Relaxed crystal structures

Cd3SeS2 (Cc), relaxed in r2SCAN:
{"group": "Cc", "cell": {"a": 7.301, "b": 12.65, "c": 7.298, "beta": 109.44}, "sites": [["Cd", "4a", 0, 0.0828, 0], ["Cd", "4a", 0.0137, 0.2441, 0.5011], ["Cd", "4a", 0.016, 0.4107, 0.0124], ["Se", "4a", 0.3848, 0.0848, 0.1285], ["S", "4a", 0.3843, 0.2524, 0.6301], ["S", "4a", 0.3854, 0.4172, 0.1294]]}

Cd3TeS2 (Cc), relaxed in r2SCAN:
{"group": "Cc", "cell": {"a": 7.461, "b": 12.953, "c": 7.451, "beta": 109.3}, "sites": [["Cd", "4a", 0, 0.0811, 0], ["Cd", "4a", 0.0341, 0.236, 0.5031], ["Cd", "4a", 0.0398, 0.4004, 0.0301], ["Te", "4a", 0.3996, 0.086, 0.1332], ["S", "4a", 0.3978, 0.2569, 0.6372], ["S", "4a", 0.4, 0.4171, 0.1357]]}
